Relaxed structures from a DFT study of these cases:
- the reaction O-H* + Hf(MeCp)2Me(OMe) → O-Hf(MeCp)2Me* + MeOH (Hf(MeCp)2Me(OMe) = methoxo(methyl)bis(methylcyclopentadienyl)hafnium) at a full inhibitor layer of (dimethylamino)trimethylsilane (bound by SiMe3(NMe2) + H* → SiC3H9* + C2H7N; 2.5 per nm²), less one molecule per cell, on amorphous HfO2 with 6.7 OH per nm²
- the reaction O-H* + Hf(MeCp)2Me(OMe) → O-Hf(MeCp)2(OMe)* + CH4 (Hf(MeCp)2Me(OMe) = methoxo(methyl)bis(methylcyclopentadienyl)hafnium) at a full inhibitor layer of (dimethylamino)trimethylsilane (bound by SiMe3(NMe2) + H* → SiC3H9* + C2H7N; 2.5 per nm²), less one molecule per cell, on amorphous HfO2 with 6.7 OH per nm²
- methoxo(methyl)bis(methylcyclopentadienyl)hafnium adsorbed on a full inhibitor layer of (dimethylamino)trimethylsilane (bound by SiMe3(NMe2) + H* → SiC3H9* + C2H7N; 2.5 per nm²), less one molecule per cell, on amorphous HfO2 with 6.7 OH per nm²
- the reaction O-[C3H9Si]* + Hf(MeCp)2Me(OMe) → O-Hf(MeCp)2(OMe)* + [C3H9Si]Me (Hf(MeCp)2Me(OMe) = methoxo(methyl)bis(methylcyclopentadienyl)hafnium) at a full inhibitor layer of (dimethylamino)trimethylsilane (bound by SiMe3(NMe2) + H* → SiC3H9* + C2H7N; 2.5 per nm²), less one molecule per cell, on amorphous HfO2 with 6.7 OH per nm²
- the reaction O-[C3H9Si]* + Hf(MeCp)2Me(OMe) → O-Hf(MeCp)2(OMe)* + [C3H9Si]Me (Hf(MeCp)2Me(OMe) = methoxo(methyl)bis(methylcyclopentadienyl)hafnium) at a full inhibitor layer of (dimethylamino)trimethylsilane (bound by SiMe3(NMe2) + H* → SiC3H9* + C2H7N; 2.5 per nm²) on amorphous HfO2 with 6.7 OH per nm²
- the reaction O-H* + Hf(MeCp)2Me(OMe) → O-Hf(MeCp)2Me* + MeOH (Hf(MeCp)2Me(OMe) = methoxo(methyl)bis(methylcyclopentadienyl)hafnium) at a full inhibitor layer of (dimethylamino)trimethylsilane (bound by SiMe3(NMe2) + H* → SiC3H9* + C2H7N; 2.5 per nm²) on amorphous HfO2 with 6.7 OH per nm²
- methoxo(methyl)bis(methylcyclopentadienyl)hafnium adsorbed on a full inhibitor layer of (dimethylamino)trimethylsilane (bound by SiMe3(NMe2) + H* → SiC3H9* + C2H7N; 2.5 per nm²) on amorphous HfO2 with 6.7 OH per nm²
- the reaction O-H* + Hf(MeCp)2Me(OMe) → O-Hf(MeCp)2(OMe)* + CH4 (Hf(MeCp)2Me(OMe) = methoxo(methyl)bis(methylcyclopentadienyl)hafnium) at a full inhibitor layer of (dimethylamino)trimethylsilane (bound by SiMe3(NMe2) + H* → SiC3H9* + C2H7N; 2.5 per nm²) on amorphous HfO2 with 6.7 OH per nm²

They can include metastable forms and reference structures, such as a clean host or a free molecule. Learned potentials proposed many of the starting structures, and made any amorphous part.

A slab (C6H30Hf28O63Si2), relaxed in r2SCAN+rVV10 with the first 49 atoms held:
129
Lattice="11.0452 0 0 -0.3012 10.8186 0 0 0 30" pbc="T T F"
H 3.936 6.808 6
O 4.147 7.473 6.655
H 0.503 1.544 7.021
H 2.618 3.776 7.005
O 1.034 0.885 7.479
O 1.971 3.436 7.627
H 6.892 8.544 7.691
O 1.544 9.102 7.87
O 9.528 8.735 8.066
Hf 3.057 7.979 8.209
H 4.377 10.627 8.22
O 2.018 6.307 8.3
O 4.565 9.685 8.312
O 6.901 8.257 8.61
Hf -0.088 9.996 8.559
O 10.165 4.413 8.75
Hf 2.333 1.742 8.914
O 4.261 1.958 8.916
Hf 1.026 4.792 8.981
H 6.879 6.044 8.958
O 9.872 0.572 9.287
O 6.962 5.309 9.578
O 7.571 2.533 9.751
Hf 8.725 8.243 9.782
O 1.72 0.124 9.932
Hf 5.617 9.168 10.042
O 1.548 3.061 10.13
Hf 8.717 4.309 10.109
O 3.958 7.954 10.117
Hf 5.618 2.347 10.356
O 9.403 6.454 10.389
O 10.53 9.066 10.431
O 5.564 0.263 10.567
Hf 8.797 1.012 10.78
O 7.66 9.826 10.836
O 0.983 5.385 10.872
O 5.046 4.194 10.951
O 6.887 7.56 10.973
O 9.74 2.813 11.216
Hf 6.206 5.764 11.69
O 1.466 8.172 11.661
Hf 0.733 10.249 11.7
Hf -0.152 6.857 11.828
Hf 0.517 3.438 11.92
O 7.726 4.499 11.956
O 4.279 2.079 12.061
O 6.846 1.814 12.203
Hf 3.387 7.977 12.179
O 5.192 9.052 12.168
O 9.966 0.176 12.262
O 0.996 1.491 12.349
O 4.181 6.121 12.35
Hf 5.162 0.299 12.631
O 10.289 5.043 12.597
O 2.787 10.187 12.551
Hf 7.386 8.702 12.741
Hf 4.046 3.956 12.823
O 9.407 8.103 12.79
O 2.078 3.989 13.154
O 6.752 6.895 13.472
O 6.706 10.469 13.477
Hf 7.489 3.149 13.593
O 5.809 4.309 13.621
O 0.446 9.913 13.731
O 0.379 6.885 13.919
Hf 10.789 1.071 13.994
O -0.057 3.163 14.212
O 3.001 8.109 14.239
O 8.863 1.746 14.276
O 4.47 0.057 14.53
Hf 10.23 5.162 14.581
Hf 10.147 8.612 14.749
O 8.288 4.709 14.825
O 7.943 8.775 14.836
Hf 2.25 10.082 14.754
O 3.88 2.798 14.904
O 6.545 1.892 15.038
H 5.788 4.892 14.976
Hf 7.901 0.151 15.139
O 1.561 1.235 15.079
Hf 1.874 3.342 15.117
O 3.217 5.223 15.126
Hf 7.433 6.709 15.371
Hf 1.908 6.818 15.37
O 9.621 10.533 15.397
O 9.467 6.851 15.625
O 0.757 5.05 15.811
O 5.876 5.344 15.896
O 0.989 8.635 15.867
Hf 4.867 1.414 15.965
O 3.095 10.758 16.694
O 6.214 10.807 16.696
Hf 4.181 4.831 16.903
O 6.663 7.7 16.946
H 6.085 9.894 17.009
H 10.459 2.849 17.211
O 2.504 3.495 17.184
O 2.954 6.609 17.185
H 2.77 0.036 17.416
H 0.264 1.314 17.433
O 5.088 2.916 17.463
H 6.098 7.185 17.533
C 0.013 2.262 17.916
H 5.907 3.03 17.955
H 2.996 7.152 17.975
Si 1.518 3.21 18.495
H 0.435 5.427 18.534
O 4.905 5.493 18.636
H 10.411 2.039 18.771
H 4.432 8.496 19.166
H 2.8 1.236 19.328
C 0.987 4.825 19.26
H 7.336 7.289 19.482
H 1.847 5.409 19.598
C 2.503 2.211 19.725
H 3.421 2.743 19.988
H 3.09 7.712 20.028
C 4.172 7.881 20.034
H 0.342 4.653 20.126
Si 5.139 6.27 20.054
H 7.548 5.722 20.264
C 6.956 6.641 20.275
H 1.939 2.036 20.645
H 4.387 8.479 20.924
H 7.137 7.138 21.231
H 3.481 4.966 21.381
H 5.095 4.265 21.513
C 4.543 5.207 21.47
H 4.687 5.717 22.427

A slab (C6H30Hf28O63Si2), relaxed in r2SCAN+rVV10 with the first 49 atoms held:
129
Lattice="11.0452 0 0 -0.3012 10.8186 0 0 0 30" pbc="T T F"
H 3.936 6.808 6
O 4.147 7.473 6.655
H 0.503 1.544 7.021
H 2.618 3.776 7.005
O 1.034 0.885 7.479
O 1.971 3.436 7.627
H 6.892 8.544 7.691
O 1.544 9.102 7.87
O 9.528 8.735 8.066
Hf 3.057 7.979 8.209
H 4.377 10.627 8.22
O 2.018 6.307 8.3
O 4.565 9.685 8.312
O 6.901 8.257 8.61
Hf -0.088 9.996 8.559
O 10.165 4.413 8.75
Hf 2.333 1.742 8.914
O 4.261 1.958 8.916
Hf 1.026 4.792 8.981
H 6.879 6.044 8.958
O 9.872 0.572 9.287
O 6.962 5.309 9.578
O 7.571 2.533 9.751
Hf 8.725 8.243 9.782
O 1.72 0.124 9.932
Hf 5.617 9.168 10.042
O 1.548 3.061 10.13
Hf 8.717 4.309 10.109
O 3.958 7.954 10.117
Hf 5.618 2.347 10.356
O 9.403 6.454 10.389
O 10.53 9.066 10.431
O 5.564 0.263 10.567
Hf 8.797 1.012 10.78
O 7.66 9.826 10.836
O 0.983 5.385 10.872
O 5.046 4.194 10.951
O 6.887 7.56 10.973
O 9.74 2.813 11.216
Hf 6.206 5.764 11.69
O 1.466 8.172 11.661
Hf 0.733 10.249 11.7
Hf -0.152 6.857 11.828
Hf 0.517 3.438 11.92
O 7.726 4.499 11.956
O 4.279 2.079 12.061
O 6.846 1.814 12.203
Hf 3.387 7.977 12.179
O 5.192 9.052 12.168
O 9.968 0.18 12.262
O 0.998 1.493 12.353
O 4.18 6.124 12.352
Hf 5.158 0.299 12.63
O 10.286 5.042 12.597
O 2.785 10.191 12.554
Hf 7.38 8.69 12.749
Hf 4.043 3.955 12.826
O 9.406 8.105 12.797
O 2.071 4.008 13.149
O 6.753 6.889 13.472
O 6.71 10.467 13.475
Hf 7.481 3.154 13.588
O 5.807 4.32 13.625
O 0.444 9.915 13.73
O 0.39 6.877 13.915
Hf 10.786 1.072 13.994
O -0.053 3.162 14.213
O 3.003 8.11 14.24
O 8.859 1.751 14.279
O 4.482 0.039 14.534
Hf 10.246 5.156 14.582
Hf 10.15 8.616 14.744
O 3.864 2.779 14.822
O 8.298 4.707 14.841
Hf 2.249 10.085 14.755
O 7.926 8.763 14.86
O 6.533 1.891 15.018
H 5.737 4.953 14.988
Hf 7.888 0.161 15.134
O 1.557 1.23 15.082
Hf 1.879 3.347 15.11
O 3.208 5.217 15.14
Hf 7.469 6.671 15.385
Hf 1.912 6.819 15.371
O 9.607 10.531 15.395
O 9.496 6.849 15.618
O 0.762 5.043 15.824
Hf 4.84 1.446 15.939
O 5.841 5.41 15.899
O 0.984 8.642 15.861
O 6.497 0.033 16.708
O 3.095 10.785 16.692
Hf 4.173 4.868 16.947
H 5.967 9.984 17.066
O 2.558 3.45 17.166
O 2.959 6.646 17.183
O 6.966 7.443 17.169
H 10.477 2.948 17.282
H 2.758 0.1 17.399
H 0.226 1.368 17.399
O 5.165 2.968 17.395
H 7.605 8.025 17.588
H 6.054 3.098 17.743
C 0.032 2.303 17.932
H 3.001 7.135 18.007
Si 1.595 3.156 18.5
H 7.72 5.338 18.617
H 0.661 5.433 18.651
H 10.458 2.068 18.803
O 4.668 5.4 18.775
H 2.638 1.027 19.322
C 1.178 4.762 19.341
H 7.348 3.822 19.47
H 6.103 7.985 19.52
C 7.38 4.912 19.564
C 2.559 2.062 19.665
H 2.08 5.261 19.703
H 3.573 2.45 19.781
Si 5.702 5.612 20.021
H 0.524 4.583 20.199
H 8.133 5.14 20.323
C 5.828 7.431 20.42
H 2.093 2.038 20.654
H 4.869 7.816 20.777
H 6.572 7.632 21.194
H 5.021 3.616 21.343
C 5.048 4.695 21.515
H 4.034 5.016 21.765
H 5.676 4.872 22.393

A slab (C20H50Hf29O64Si2), relaxed in r2SCAN+rVV10 with the first 49 atoms held:
165
Lattice="11.0452 0 0 -0.3012 10.8186 0 0 0 32.5" pbc="T T F"
H 3.936 6.808 6
O 4.147 7.473 6.655
H 0.503 1.544 7.021
H 2.618 3.776 7.005
O 1.034 0.885 7.479
O 1.971 3.436 7.627
H 6.892 8.544 7.691
O 1.544 9.102 7.869
O 9.528 8.735 8.066
Hf 3.057 7.979 8.209
H 4.377 10.627 8.22
O 2.018 6.307 8.3
O 4.565 9.685 8.312
O 6.901 8.257 8.61
Hf -0.088 9.996 8.559
O 10.165 4.413 8.75
Hf 2.333 1.742 8.914
O 4.261 1.958 8.916
Hf 1.026 4.792 8.981
H 6.879 6.044 8.958
O 9.872 0.572 9.287
O 6.962 5.309 9.578
O 7.571 2.533 9.751
Hf 8.725 8.243 9.782
O 1.72 0.124 9.932
Hf 5.617 9.168 10.042
O 1.548 3.061 10.13
Hf 8.717 4.309 10.109
O 3.958 7.954 10.117
Hf 5.618 2.347 10.356
O 9.403 6.454 10.389
O 10.53 9.066 10.431
O 5.564 0.263 10.567
Hf 8.797 1.012 10.78
O 7.66 9.826 10.836
O 0.983 5.385 10.872
O 5.046 4.194 10.951
O 6.887 7.56 10.973
O 9.74 2.813 11.216
Hf 6.206 5.764 11.69
O 1.466 8.172 11.661
Hf 0.733 10.249 11.7
Hf -0.152 6.857 11.828
Hf 0.517 3.438 11.92
O 7.726 4.499 11.956
O 4.279 2.079 12.061
O 6.846 1.814 12.203
Hf 3.387 7.977 12.179
O 5.192 9.052 12.168
O 9.965 0.181 12.246
O 1.003 1.499 12.329
O 4.191 6.129 12.361
O 10.264 5.054 12.576
O 2.793 10.189 12.553
Hf 5.183 0.287 12.657
Hf 4.03 3.949 12.807
O 9.397 8.114 12.8
Hf 7.362 8.708 12.778
O 2.056 4.079 13.131
O 6.756 6.894 13.482
Hf 7.444 3.128 13.621
O 6.68 10.438 13.592
O 5.788 4.281 13.658
O 0.447 9.915 13.704
Hf 10.759 1.089 13.95
O 0.397 6.874 13.896
O -0.077 3.184 14.154
O 3.005 8.119 14.243
O 8.839 1.75 14.333
O 4.454 0.041 14.563
Hf 10.231 5.151 14.555
O 3.792 2.783 14.695
Hf 10.154 8.604 14.721
Hf 2.223 10.081 14.724
O 8.287 4.687 14.85
O 7.948 8.741 14.919
O 1.493 1.289 15.016
H 5.696 4.995 15.01
Hf 1.853 3.386 15.061
O 6.516 1.774 15.199
O 3.208 5.246 15.169
Hf 7.978 0.153 15.288
O 9.681 10.53 15.332
Hf 7.499 6.657 15.398
Hf 1.897 6.826 15.358
O 9.528 6.828 15.6
O 0.749 5.046 15.806
O 0.975 8.644 15.838
Hf 4.663 1.511 15.936
O 5.817 5.468 15.906
H 4.435 9.005 16.265
O 3.037 0.229 16.651
H 2.212 0.696 16.823
H 0.189 1.826 16.842
Hf 4.161 4.954 16.987
O 2.626 3.455 17.115
H 6.17 3.237 17.241
O 2.922 6.717 17.196
O 5.203 10.695 17.199
O 5.217 3.09 17.263
H 10.427 3.334 17.309
O 7.127 7.261 17.26
C 4.708 9.344 17.268
O 7.954 0.001 17.352
H 6.205 10.719 17.421
H 7.564 8.059 17.572
H 5.486 8.688 17.645
C 0.017 2.52 17.668
H 9.554 8.274 17.655
H -0.106 10.55 17.708
H 3.831 9.328 17.91
H 2.819 7.165 18.039
H 10.497 1.963 18.411
H 8.221 2.876 18.386
Si 1.587 3.217 18.406
C 9.776 8.863 18.534
H 0.655 5.491 18.569
C 10.523 10.057 18.573
O 4.488 5.315 18.889
H 2.539 1.031 19.153
H 5.893 1.781 19.173
C 8.035 2.367 19.321
C 1.14 4.804 19.268
Hf 8.208 10.727 19.267
H 6.622 8.358 19.413
C 2.482 2.048 19.549
H 7.169 6.223 19.602
C 6.817 1.783 19.733
H 3.504 2.419 19.662
H 2.006 5.301 19.706
H 5.625 9.756 19.818
C 9.403 8.534 19.855
C 6.615 9.31 19.945
C 10.619 10.458 19.928
H 0.428 4.596 20.074
H 8.825 7.673 20.152
H 4.21 8.042 20.212
H 0.406 0.5 20.302
C 8.991 2.128 20.336
H 10.011 2.476 20.351
Si 4.918 5.665 20.427
H 2.042 2.008 20.549
C 6.779 5.772 20.518
H 7.203 4.767 20.604
C 9.93 9.513 20.73
C 4.042 7.241 20.934
C 7 1.211 21.015
H 2.964 7.068 21.014
H 6.716 9.063 21.007
H 5.064 0.331 21.314
H 4.832 3.359 21.336
C 8.352 1.401 21.37
H 7.12 6.357 21.376
H 3.283 4.173 21.608
C 4.366 4.312 21.598
C 5.931 0.652 21.891
H 4.387 7.607 21.904
C 9.863 9.479 22.223
H 8.808 1.084 22.296
H 5.981 10.622 22.478
H 5.593 1.422 22.591
H 4.679 4.561 22.617
H 10.476 8.662 22.613
H 8.844 9.319 22.585
H 10.239 10.406 22.658

A slab (C19H46Hf29O63Si2), relaxed in r2SCAN+rVV10 with the first 49 atoms held:
159
Lattice="11.0452 0 0 -0.3012 10.8186 0 0 0 32.5" pbc="T T F"
H 3.936 6.808 6
O 4.147 7.473 6.655
H 0.503 1.544 7.021
H 2.618 3.776 7.005
O 1.034 0.885 7.479
O 1.971 3.436 7.627
H 6.892 8.544 7.691
O 1.544 9.102 7.869
O 9.528 8.735 8.066
Hf 3.057 7.979 8.209
H 4.377 10.627 8.22
O 2.018 6.307 8.3
O 4.565 9.685 8.312
O 6.901 8.257 8.61
Hf -0.088 9.996 8.559
O 10.165 4.413 8.75
Hf 2.333 1.742 8.914
O 4.261 1.958 8.916
Hf 1.026 4.792 8.981
H 6.879 6.044 8.958
O 9.872 0.572 9.287
O 6.962 5.309 9.578
O 7.571 2.533 9.751
Hf 8.725 8.243 9.782
O 1.72 0.124 9.932
Hf 5.617 9.168 10.042
O 1.548 3.061 10.13
Hf 8.717 4.309 10.109
O 3.958 7.954 10.117
Hf 5.618 2.347 10.356
O 9.403 6.454 10.389
O 10.53 9.066 10.431
O 5.564 0.263 10.567
Hf 8.797 1.012 10.78
O 7.66 9.826 10.836
O 0.983 5.385 10.872
O 5.046 4.194 10.951
O 6.887 7.56 10.973
O 9.74 2.813 11.216
Hf 6.206 5.764 11.69
O 1.466 8.172 11.661
Hf 0.733 10.249 11.7
Hf -0.152 6.857 11.828
Hf 0.517 3.438 11.92
O 7.726 4.499 11.956
O 4.279 2.079 12.061
O 6.846 1.814 12.203
Hf 3.387 7.977 12.179
O 5.192 9.052 12.168
O 9.967 0.188 12.262
O 1.004 1.5 12.348
O 4.186 6.126 12.351
Hf 5.179 0.288 12.644
O 10.275 5.051 12.591
O 2.791 10.189 12.566
Hf 4.029 3.96 12.79
O 9.397 8.114 12.784
Hf 7.367 8.72 12.763
O 2.056 4.076 13.137
O 6.737 6.9 13.477
Hf 7.456 3.127 13.615
O 5.784 4.282 13.64
O 6.673 10.452 13.551
O 0.449 9.913 13.718
O 0.367 6.896 13.917
Hf 10.78 1.076 13.983
O -0.062 3.173 14.186
O 2.993 8.105 14.235
O 8.852 1.754 14.33
O 4.479 0.031 14.558
Hf 10.204 5.164 14.57
O 3.794 2.803 14.696
Hf 10.137 8.602 14.723
O 8.272 4.674 14.845
Hf 2.236 10.082 14.756
O 7.953 8.765 14.864
O 1.569 1.243 15.065
O 6.485 1.817 15.111
Hf 1.835 3.398 15.08
H 5.724 4.85 15.078
O 3.183 5.229 15.2
Hf 7.952 0.139 15.25
Hf 7.411 6.665 15.374
Hf 1.892 6.843 15.371
O 9.668 10.529 15.371
O 9.45 6.833 15.601
O 0.729 5.069 15.809
Hf 4.68 1.556 15.852
O 0.984 8.657 15.86
O 5.836 5.331 15.965
O 3.408 0.02 16.711
H 0.033 1.805 16.804
Hf 4.117 4.949 17.021
O 6.715 7.505 17.021
H 10.277 3.363 17.128
O 2.536 3.465 17.138
O 7.454 0.027 17.182
O 2.945 6.748 17.191
H 6.788 8.452 17.176
O 5.101 3.028 17.309
H 2.802 0.14 17.448
H 6.044 3.17 17.444
H 9.078 8.476 17.369
C 10.884 2.566 17.562
H 10.558 10.669 17.81
H 2.932 7.282 17.988
H 10.279 2.074 18.324
H 7.776 2.894 18.339
Si 1.407 3.216 18.348
C 9.281 8.935 18.322
H 0.508 5.492 18.55
C 10.048 10.094 18.567
O 4.382 5.264 18.941
H 5.998 8.412 19.043
H 1.925 0.905 19.148
Hf 7.674 10.704 19.089
H 5.442 1.808 19.2
C 0.992 4.794 19.237
C 7.599 2.355 19.261
H 5.037 9.848 19.409
C 2.112 1.923 19.502
H 3.19 2.059 19.613
C 8.784 8.468 19.553
C 5.983 9.336 19.624
C 6.39 1.776 19.712
H 1.872 5.28 19.657
H 8.16 7.603 19.692
H 6.928 6.095 19.808
C 10.04 10.321 19.967
H 0.294 4.591 20.055
C 8.595 2.065 20.22
H 9.621 2.393 20.195
H 3.913 7.932 20.398
H 10.846 0.303 20.485
H 1.674 1.993 20.501
Si 4.661 5.557 20.525
C 9.257 9.318 20.584
C 6.509 5.716 20.742
H 5.962 9.045 20.679
H 6.959 4.738 20.932
C 6.625 1.151 20.962
H 2.644 6.898 21.082
C 3.721 7.086 21.059
H 4.736 0.188 21.303
C 7.993 1.32 21.261
H 4.519 3.196 21.262
H 2.971 4.011 21.534
C 4.055 4.133 21.576
H 6.8 6.39 21.551
C 5.595 0.559 21.862
C 9.021 9.125 22.048
H 8.491 0.953 22.145
H 4.017 7.393 22.067
H 7.958 9.152 22.302
H 9.403 8.154 22.37
H 5.696 10.551 22.45
H 5.234 1.318 22.561
H 4.329 4.302 22.622
H 9.528 9.892 22.635

A slab (C6H30Hf28O63Si2), relaxed in r2SCAN+rVV10 with the first 49 atoms held:
129
Lattice="11.0452 0 0 -0.3012 10.8186 0 0 0 30" pbc="T T F"
H 3.936 6.808 6
O 4.147 7.473 6.655
H 0.503 1.544 7.021
H 2.618 3.776 7.005
O 1.034 0.885 7.479
O 1.971 3.436 7.627
H 6.892 8.544 7.691
O 1.544 9.102 7.87
O 9.528 8.735 8.066
Hf 3.057 7.979 8.209
H 4.377 10.627 8.22
O 2.018 6.307 8.3
O 4.565 9.685 8.312
O 6.901 8.257 8.61
Hf -0.088 9.996 8.559
O 10.165 4.413 8.75
Hf 2.333 1.742 8.914
O 4.261 1.958 8.916
Hf 1.026 4.792 8.981
H 6.879 6.044 8.958
O 9.872 0.572 9.287
O 6.962 5.309 9.578
O 7.571 2.533 9.751
Hf 8.725 8.243 9.782
O 1.72 0.124 9.932
Hf 5.617 9.168 10.042
O 1.548 3.061 10.13
Hf 8.717 4.309 10.109
O 3.958 7.954 10.117
Hf 5.618 2.347 10.356
O 9.403 6.454 10.389
O 10.53 9.066 10.431
O 5.564 0.263 10.567
Hf 8.797 1.012 10.78
O 7.66 9.826 10.836
O 0.983 5.385 10.872
O 5.046 4.194 10.951
O 6.887 7.56 10.973
O 9.74 2.813 11.216
Hf 6.206 5.764 11.69
O 1.466 8.172 11.661
Hf 0.733 10.249 11.7
Hf -0.152 6.857 11.828
Hf 0.517 3.438 11.92
O 7.726 4.499 11.956
O 4.279 2.079 12.061
O 6.846 1.814 12.203
Hf 3.387 7.977 12.179
O 5.192 9.052 12.168
O 9.958 0.168 12.264
O 0.985 1.482 12.341
O 4.178 6.114 12.343
O 2.791 10.18 12.546
Hf 5.16 0.299 12.632
O 10.293 5.04 12.593
Hf 7.388 8.703 12.74
Hf 4.043 3.982 12.801
O 9.405 8.096 12.786
O 2.09 3.915 13.154
O 6.745 6.89 13.469
O 6.7 10.464 13.48
Hf 7.485 3.136 13.604
O 5.796 4.282 13.625
O 0.448 9.907 13.729
O 0.377 6.882 13.916
Hf 10.791 1.067 13.991
O -0.064 3.16 14.216
O 3.008 8.107 14.236
O 8.866 1.739 14.268
O 4.446 0.103 14.526
Hf 10.223 5.161 14.577
Hf 10.153 8.602 14.749
O 8.28 4.705 14.814
O 7.948 8.771 14.829
Hf 2.249 10.078 14.755
H 5.795 4.881 14.973
Hf 7.913 0.14 15.137
O 1.571 1.23 15.071
O 6.56 1.871 15.063
O 3.908 2.843 15.132
Hf 1.863 3.335 15.138
O 3.2 5.2 15.062
Hf 7.418 6.704 15.367
Hf 1.92 6.805 15.37
O 9.631 10.527 15.397
O 9.453 6.846 15.624
O 0.749 5.057 15.803
O 5.875 5.329 15.894
O 0.99 8.622 15.865
Hf 4.91 1.353 16.033
O 3.11 10.697 16.699
O 6.234 10.728 16.691
Hf 4.169 4.699 16.838
O 6.6 7.728 16.902
H 6.13 9.794 16.96
O 3.011 6.543 17.142
H 10.319 2.977 17.2
O 2.399 3.526 17.216
H 0.115 1.433 17.42
H 2.508 10.743 17.446
O 5.051 2.811 17.542
H 5.983 7.234 17.451
C 10.908 2.381 17.906
H 3.049 7.023 17.972
H 5.555 2.939 18.348
Si 1.383 3.293 18.505
H 0.394 5.555 18.525
O 4.828 5.3 18.63
H 10.254 2.153 18.752
H 4.561 8.371 19.063
C 0.911 4.93 19.257
H 2.554 1.268 19.365
H 7.37 7.008 19.374
H 1.798 5.471 19.596
C 2.299 2.256 19.758
H 3.232 2.745 20.045
Si 5.135 6.121 20.004
H 3.187 7.705 19.97
C 4.279 7.794 19.95
H 0.255 4.796 20.121
H 7.507 5.429 20.151
C 6.974 6.384 20.179
H 1.706 2.107 20.664
H 4.553 8.397 20.82
H 7.216 6.869 21.128
H 3.421 4.986 21.413
C 4.497 5.163 21.477
H 4.988 4.19 21.558
H 4.689 5.704 22.407

A slab (C6H30Hf28O63Si2), relaxed in r2SCAN+rVV10 with the first 49 atoms held:
129
Lattice="11.0452 0 0 -0.3012 10.8186 0 0 0 30" pbc="T T F"
H 3.936 6.808 6
O 4.147 7.473 6.655
H 0.503 1.544 7.021
H 2.618 3.776 7.005
O 1.034 0.885 7.479
O 1.971 3.436 7.627
H 6.892 8.544 7.691
O 1.544 9.102 7.87
O 9.528 8.735 8.066
Hf 3.057 7.979 8.209
H 4.377 10.627 8.22
O 2.018 6.307 8.3
O 4.565 9.685 8.312
O 6.901 8.257 8.61
Hf -0.088 9.996 8.559
O 10.165 4.413 8.75
Hf 2.333 1.742 8.914
O 4.261 1.958 8.916
Hf 1.026 4.792 8.981
H 6.879 6.044 8.958
O 9.872 0.572 9.287
O 6.962 5.309 9.578
O 7.571 2.533 9.751
Hf 8.725 8.243 9.782
O 1.72 0.124 9.932
Hf 5.617 9.168 10.042
O 1.548 3.061 10.13
Hf 8.717 4.309 10.109
O 3.958 7.954 10.117
Hf 5.618 2.347 10.356
O 9.403 6.454 10.389
O 10.53 9.066 10.431
O 5.564 0.263 10.567
Hf 8.797 1.012 10.78
O 7.66 9.826 10.836
O 0.983 5.385 10.872
O 5.046 4.194 10.951
O 6.887 7.56 10.973
O 9.74 2.813 11.216
Hf 6.206 5.764 11.69
O 1.466 8.172 11.661
Hf 0.733 10.249 11.7
Hf -0.152 6.857 11.828
Hf 0.517 3.438 11.92
O 7.726 4.499 11.956
O 4.279 2.079 12.061
O 6.846 1.814 12.203
Hf 3.387 7.977 12.179
O 5.192 9.052 12.168
O 9.959 0.17 12.264
O 0.986 1.484 12.342
O 4.178 6.115 12.343
O 2.79 10.18 12.546
Hf 5.162 0.3 12.629
O 10.295 5.041 12.599
Hf 7.388 8.704 12.74
Hf 4.04 3.979 12.802
O 9.406 8.098 12.787
O 2.086 3.923 13.154
O 6.749 6.891 13.47
O 6.699 10.466 13.483
Hf 7.492 3.138 13.6
O 5.801 4.285 13.609
O 0.447 9.909 13.73
O 0.377 6.885 13.922
Hf 10.791 1.068 13.992
O -0.064 3.161 14.22
O 3.007 8.109 14.239
O 8.866 1.737 14.265
O 4.448 0.103 14.522
Hf 10.224 5.163 14.584
Hf 10.15 8.605 14.749
O 8.284 4.702 14.816
O 7.951 8.776 14.83
Hf 2.249 10.081 14.753
H 5.801 4.878 14.932
Hf 7.912 0.143 15.14
O 1.57 1.233 15.074
O 6.56 1.881 15.063
O 3.908 2.849 15.094
Hf 1.863 3.339 15.138
O 3.203 5.214 15.058
Hf 7.414 6.708 15.371
Hf 1.915 6.812 15.378
O 9.63 10.531 15.401
O 9.452 6.85 15.629
O 0.753 5.056 15.809
O 5.878 5.322 15.858
O 0.99 8.629 15.866
Hf 4.902 1.367 16.016
O 3.109 10.709 16.692
O 6.228 10.747 16.693
Hf 4.183 4.726 16.823
O 6.564 7.735 16.883
H 6.113 9.815 16.964
O 2.434 3.511 17.211
O 2.982 6.524 17.162
H 10.326 3.108 17.254
H 0.05 1.516 17.402
H 5.927 7.257 17.429
H 2.508 10.757 17.44
O 5.064 2.835 17.538
C 10.9 2.46 17.921
H 7.681 4.329 17.937
H 3.083 6.985 17.997
H 5.758 2.908 18.197
H 8.227 5.957 18.343
Si 1.435 3.267 18.514
O 4.95 5.48 18.518
H 0.558 5.572 18.697
H 10.256 2.232 18.776
C 7.793 5.043 18.76
H 2.465 1.13 19.276
C 1.084 4.885 19.364
H 8.527 4.632 19.458
Si 6.159 5.418 19.615
C 2.314 2.125 19.701
H 2.014 5.362 19.687
H 6.477 7.864 19.777
H 3.298 2.521 19.962
H 0.469 4.727 20.253
H 5.787 3.067 20.441
C 6.275 7.061 20.491
H 1.744 2.003 20.624
C 5.789 4.073 20.869
H 5.342 7.295 21.01
H 7.077 7.07 21.233
H 4.806 4.234 21.319
H 6.527 4.079 21.675
